Relaxed structures from a DFT study of cyclo[CH(O)CHCHCHCH] adsorbed on Ni(111)

They can include metastable forms and reference structures, such as a clean host or a free molecule. Learned potentials proposed many of the starting structures, and made any amorphous part.

A slab (C5H5Ni64O, net moment 38.8 μB), relaxed in rev-vdW-DF2 with the first 32 atoms held:
75
Lattice="9.8909 0 0 -4.9455 8.5658 0 0 0 22.5" pbc="T T F"
Ni 0 0 6
Ni 2.473 0 6
Ni 4.946 0 6
Ni 7.418 0 6
Ni -1.236 2.141 6
Ni 1.236 2.141 6
Ni 3.709 2.141 6
Ni 6.182 2.141 6
Ni -2.473 4.283 6
Ni 0 4.283 6
Ni 2.473 4.283 6
Ni 4.946 4.283 6
Ni -3.709 6.424 6
Ni -1.236 6.424 6
Ni 1.236 6.424 6
Ni 3.709 6.424 6
Ni 0 1.428 8.019
Ni 2.473 1.428 8.019
Ni 4.946 1.428 8.019
Ni 7.418 1.428 8.019
Ni -1.236 3.569 8.019
Ni 1.236 3.569 8.019
Ni 3.709 3.569 8.019
Ni 6.182 3.569 8.019
Ni -2.473 5.71 8.019
Ni 0 5.71 8.019
Ni 2.473 5.71 8.019
Ni 4.946 5.71 8.019
Ni -3.709 7.852 8.019
Ni -1.236 7.852 8.019
Ni 1.236 7.852 8.019
Ni 3.709 7.852 8.019
Ni 1.246 0.7 10.025
Ni 3.715 0.701 10.023
Ni 6.19 0.707 10.021
Ni -0.002 2.853 10.032
Ni 2.478 2.852 10.019
Ni 4.955 2.851 10.015
Ni 7.43 2.854 10.041
Ni 1.226 4.99 10.038
Ni 3.708 5.004 10.01
Ni 6.179 5.005 10.003
Ni -0.012 7.12 10.049
Ni 2.478 7.143 10.025
Ni 4.965 7.133 10.042
Ni 8.665 0.737 10.069
Ni -1.24 4.995 10.073
Ni -2.459 7.114 10.064
Ni 2.491 0.005 12.017
Ni 4.971 0.006 12.011
Ni 7.436 0.008 12.033
Ni 1.294 2.105 11.999
Ni 3.722 2.129 12.019
Ni 6.164 2.107 12.009
Ni 0.079 4.258 12.048
Ni 2.506 4.279 12.007
Ni 4.9 4.271 11.986
Ni 7.285 4.262 12.028
Ni 1.278 6.433 12.013
Ni 3.712 6.431 12.014
Ni -4.93 8.556 12.022
Ni 6.184 6.401 12.136
Ni -1.234 2.163 12.163
Ni -1.185 6.43 12.201
O -0.608 3.382 13.611
C 7.06 4.491 13.992
C -3.2 5.908 14.039
C -0.84 5.807 14.121
C -1.961 6.688 14.113
C -1.346 4.378 14.343
H 6.373 3.759 14.431
H -1.94 7.73 14.441
H 0.133 6.103 14.518
H 5.768 6.259 14.516
H -1.228 4.112 15.418

A slab (C5H5Ni64O, net moment 39.1 μB), relaxed in rev-vdW-DF2 with the first 32 atoms held:
75
Lattice="9.8909 0 0 -4.9455 8.5658 0 0 0 22.5" pbc="T T F"
Ni 0 0 6
Ni 2.473 0 6
Ni 4.946 0 6
Ni 7.418 0 6
Ni -1.236 2.141 6
Ni 1.236 2.141 6
Ni 3.709 2.141 6
Ni 6.182 2.141 6
Ni -2.473 4.283 6
Ni 0 4.283 6
Ni 2.473 4.283 6
Ni 4.946 4.283 6
Ni -3.709 6.424 6
Ni -1.236 6.424 6
Ni 1.236 6.424 6
Ni 3.709 6.424 6
Ni 0 1.428 8.019
Ni 2.473 1.428 8.019
Ni 4.946 1.428 8.019
Ni 7.418 1.428 8.019
Ni -1.236 3.569 8.019
Ni 1.236 3.569 8.019
Ni 3.709 3.569 8.019
Ni 6.182 3.569 8.019
Ni -2.473 5.71 8.019
Ni 0 5.71 8.019
Ni 2.473 5.71 8.019
Ni 4.946 5.71 8.019
Ni -3.709 7.852 8.019
Ni -1.236 7.852 8.019
Ni 1.236 7.852 8.019
Ni 3.709 7.852 8.019
Ni 3.698 0.708 10.042
Ni 6.186 0.72 10.025
Ni 0.004 2.843 10.023
Ni 2.473 2.841 10.025
Ni 7.419 2.848 10.021
Ni -1.235 4.992 10.015
Ni 1.242 4.995 10.02
Ni 3.722 4.995 10.033
Ni 6.181 4.994 10.041
Ni -2.459 7.146 10.003
Ni 0.011 7.145 10.011
Ni 2.494 7.133 10.039
Ni 1.231 0.689 10.063
Ni 8.676 0.696 10.05
Ni 4.945 2.879 10.07
Ni 4.959 7.136 10.074
Ni 4.952 0.005 12.015
Ni 7.387 0.011 12.011
Ni 1.23 2.144 12.016
Ni 3.705 2.132 12.022
Ni 8.64 2.148 12.011
Ni 6.174 2.151 12.034
Ni -2.441 4.247 12.01
Ni 2.43 4.248 12
Ni 0.001 4.271 12.018
Ni -3.562 6.399 12.025
Ni -1.178 6.411 11.987
Ni 1.217 6.423 12.007
Ni 3.643 6.402 12.051
Ni -2.465 8.541 12.137
Ni 9.849 0.006 12.203
Ni 4.958 4.305 12.17
O 4.331 5.526 13.615
C -3.331 6.626 13.991
C -2.958 8.041 14.04
C 0.751 0.26 14.113
C 4.574 7.948 14.127
C 5.075 6.518 14.346
H 0.734 1.303 14.44
H -2.646 5.89 14.428
H 3.601 8.247 14.524
H -2.034 8.387 14.519
H 4.96 6.252 15.421

A slab (C5H5Ni64O, net moment 38.9 μB), relaxed in rev-vdW-DF2 with the first 32 atoms held:
75
Lattice="9.8909 0 0 -4.9455 8.5658 0 0 0 22.5" pbc="T T F"
Ni 0 0 6
Ni 2.473 0 6
Ni 4.946 0 6
Ni 7.418 0 6
Ni -1.236 2.141 6
Ni 1.236 2.141 6
Ni 3.709 2.141 6
Ni 6.182 2.141 6
Ni -2.473 4.283 6
Ni 0 4.283 6
Ni 2.473 4.283 6
Ni 4.946 4.283 6
Ni -3.709 6.424 6
Ni -1.236 6.424 6
Ni 1.236 6.424 6
Ni 3.709 6.424 6
Ni 0 1.428 8.019
Ni 2.473 1.428 8.019
Ni 4.946 1.428 8.019
Ni 7.418 1.428 8.019
Ni -1.236 3.569 8.019
Ni 1.236 3.569 8.019
Ni 3.709 3.569 8.019
Ni 6.182 3.569 8.019
Ni -2.473 5.71 8.019
Ni 0 5.71 8.019
Ni 2.473 5.71 8.019
Ni 4.946 5.71 8.019
Ni -3.709 7.852 8.019
Ni -1.236 7.852 8.019
Ni 1.236 7.852 8.019
Ni 3.709 7.852 8.019
Ni 6.185 0.716 10.02
Ni 8.665 0.716 10.041
Ni 0.002 2.844 10.033
Ni 2.468 2.836 10.037
Ni 4.958 2.847 10.026
Ni -1.238 5.003 10.025
Ni 1.243 4.991 10.019
Ni 3.72 4.982 10.011
Ni 6.193 5.006 10.043
Ni -0.001 7.139 10.023
Ni 2.478 7.138 10.014
Ni 4.956 7.121 10.003
Ni 1.238 0.7 10.073
Ni 3.694 0.701 10.05
Ni 7.449 2.843 10.071
Ni -2.48 7.153 10.065
Ni 4.972 0.005 12.012
Ni 6.204 2.142 12.033
Ni 1.263 2.205 12.05
Ni 3.745 2.158 12.012
Ni -2.468 4.29 12.023
Ni 0.002 4.335 11.998
Ni 2.493 4.296 12.007
Ni 4.958 4.271 12.016
Ni -1.215 6.425 12.019
Ni 1.24 6.426 12.019
Ni 3.681 6.379 11.986
Ni 4.867 8.449 12.026
Ni 2.439 8.557 12.006
Ni 6.17 6.426 12.138
Ni 2.513 0.027 12.203
Ni -1.21 2.121 12.167
O 0.16 2.041 13.614
C -3.896 7.095 14.042
C 4.953 8.123 13.986
C 2.141 0.624 14.126
C -2.601 7.778 14.113
C 0.651 0.901 14.343
H -1.688 7.276 14.442
H 3.973 7.895 14.421
H 2.884 1.318 14.526
H 5.835 6.125 14.526
H 0.477 1.131 15.418

A slab (C5H5Ni64O, net moment 38.8 μB), relaxed in rev-vdW-DF2 with the first 32 atoms held:
75
Lattice="9.8909 0 0 -4.9455 8.5658 0 0 0 22.5" pbc="T T F"
Ni 0 0 6
Ni 2.473 0 6
Ni 4.946 0 6
Ni 7.418 0 6
Ni -1.236 2.141 6
Ni 1.236 2.141 6
Ni 3.709 2.141 6
Ni 6.182 2.141 6
Ni -2.473 4.283 6
Ni 0 4.283 6
Ni 2.473 4.283 6
Ni 4.946 4.283 6
Ni -3.709 6.424 6
Ni -1.236 6.424 6
Ni 1.236 6.424 6
Ni 3.709 6.424 6
Ni 0 1.428 8.019
Ni 2.473 1.428 8.019
Ni 4.946 1.428 8.019
Ni 7.418 1.428 8.019
Ni -1.236 3.569 8.019
Ni 1.236 3.569 8.019
Ni 3.709 3.569 8.019
Ni 6.182 3.569 8.019
Ni -2.473 5.71 8.019
Ni 0 5.71 8.019
Ni 2.473 5.71 8.019
Ni 4.946 5.71 8.019
Ni -3.709 7.852 8.019
Ni -1.236 7.852 8.019
Ni 1.236 7.852 8.019
Ni 3.709 7.852 8.019
Ni 1.24 0.71 10.024
Ni 3.717 0.707 10.02
Ni 7.426 2.84 10.016
Ni -0.002 2.865 10.047
Ni 2.475 2.858 10.02
Ni 4.955 2.856 10.038
Ni -1.22 5.004 9.996
Ni 1.232 4.992 10.04
Ni 6.179 5.003 10.019
Ni -2.463 7.125 10.045
Ni -0.001 7.131 10.04
Ni 2.484 7.139 10.026
Ni 6.189 0.728 10.058
Ni 8.666 0.726 10.051
Ni 3.728 4.989 10.056
Ni 4.967 7.133 10.051
Ni -2.446 4.276 11.892
Ni 2.471 0.007 12.013
Ni 1.249 2.128 12.013
Ni 3.667 2.111 12.003
Ni 2.47 4.28 12.018
Ni 1.271 6.438 12.012
Ni 3.718 6.429 12.027
Ni -4.935 8.563 12.03
Ni 0.004 8.559 12.019
Ni 2.486 8.562 12.028
Ni 6.162 2.107 12.109
Ni -1.223 2.151 12.112
Ni 0.03 4.3 12.131
Ni 4.905 4.275 12.101
Ni -3.677 6.407 12.121
Ni -1.205 6.442 12.132
O 5.893 3.416 13.564
C -1.471 3.51 13.796
C -2.71 5.588 13.832
C -0.533 4.616 14.024
C -1.287 5.877 14.041
C 7.015 4.078 14.147
H -1.226 2.531 14.248
H -3.439 6.266 14.311
H 0.396 4.503 14.591
H -0.937 6.742 14.612
H 6.889 3.978 15.251

A slab (C5H5Ni64O, net moment 38.9 μB), relaxed in rev-vdW-DF2 with the first 32 atoms held:
75
Lattice="9.8909 0 0 -4.9455 8.5658 0 0 0 22.5" pbc="T T F"
Ni 0 0 6
Ni 2.473 0 6
Ni 4.946 0 6
Ni 7.418 0 6
Ni -1.236 2.141 6
Ni 1.236 2.141 6
Ni 3.709 2.141 6
Ni 6.182 2.141 6
Ni -2.473 4.283 6
Ni 0 4.283 6
Ni 2.473 4.283 6
Ni 4.946 4.283 6
Ni -3.709 6.424 6
Ni -1.236 6.424 6
Ni 1.236 6.424 6
Ni 3.709 6.424 6
Ni 0 1.428 8.019
Ni 2.473 1.428 8.019
Ni 4.946 1.428 8.019
Ni 7.418 1.428 8.019
Ni -1.236 3.569 8.019
Ni 1.236 3.569 8.019
Ni 3.709 3.569 8.019
Ni 6.182 3.569 8.019
Ni -2.473 5.71 8.019
Ni 0 5.71 8.019
Ni 2.473 5.71 8.019
Ni 4.946 5.71 8.019
Ni -3.709 7.852 8.019
Ni -1.236 7.852 8.019
Ni 1.236 7.852 8.019
Ni 3.709 7.852 8.019
Ni 1.239 0.703 10.033
Ni 3.704 0.695 10.037
Ni 6.194 0.706 10.026
Ni 4.956 2.841 10.011
Ni -0.002 2.861 10.025
Ni 2.479 2.85 10.019
Ni 7.429 2.865 10.043
Ni 1.235 4.997 10.023
Ni 3.715 4.997 10.014
Ni 6.192 4.98 10.003
Ni 2.475 7.141 10.02
Ni 4.956 7.141 10.041
Ni 8.685 0.702 10.071
Ni -1.244 5.012 10.064
Ni -2.471 7.125 10.073
Ni -0.015 7.125 10.05
Ni 4.981 0.018 12.013
Ni 7.44 0.001 12.033
Ni 2.499 0.065 12.05
Ni -1.232 2.149 12.023
Ni 6.194 2.131 12.016
Ni 1.238 2.195 11.998
Ni 3.73 2.156 12.007
Ni 4.917 4.239 11.986
Ni 0.021 4.285 12.019
Ni 2.476 4.286 12.019
Ni 6.102 6.309 12.026
Ni 1.262 6.43 12.012
Ni 3.675 6.417 12.006
Ni 7.406 4.286 12.138
Ni -1.197 6.452 12.203
Ni -4.919 8.546 12.167
O -3.55 8.468 13.614
C -2.664 4.955 14.042
C 6.186 5.985 13.986
C -1.368 5.637 14.113
C -1.57 7.049 14.125
C -3.06 7.327 14.343
H -0.455 5.134 14.442
H 5.207 5.757 14.422
H 7.067 3.985 14.527
H -0.826 7.742 14.525
H -3.233 7.557 15.418
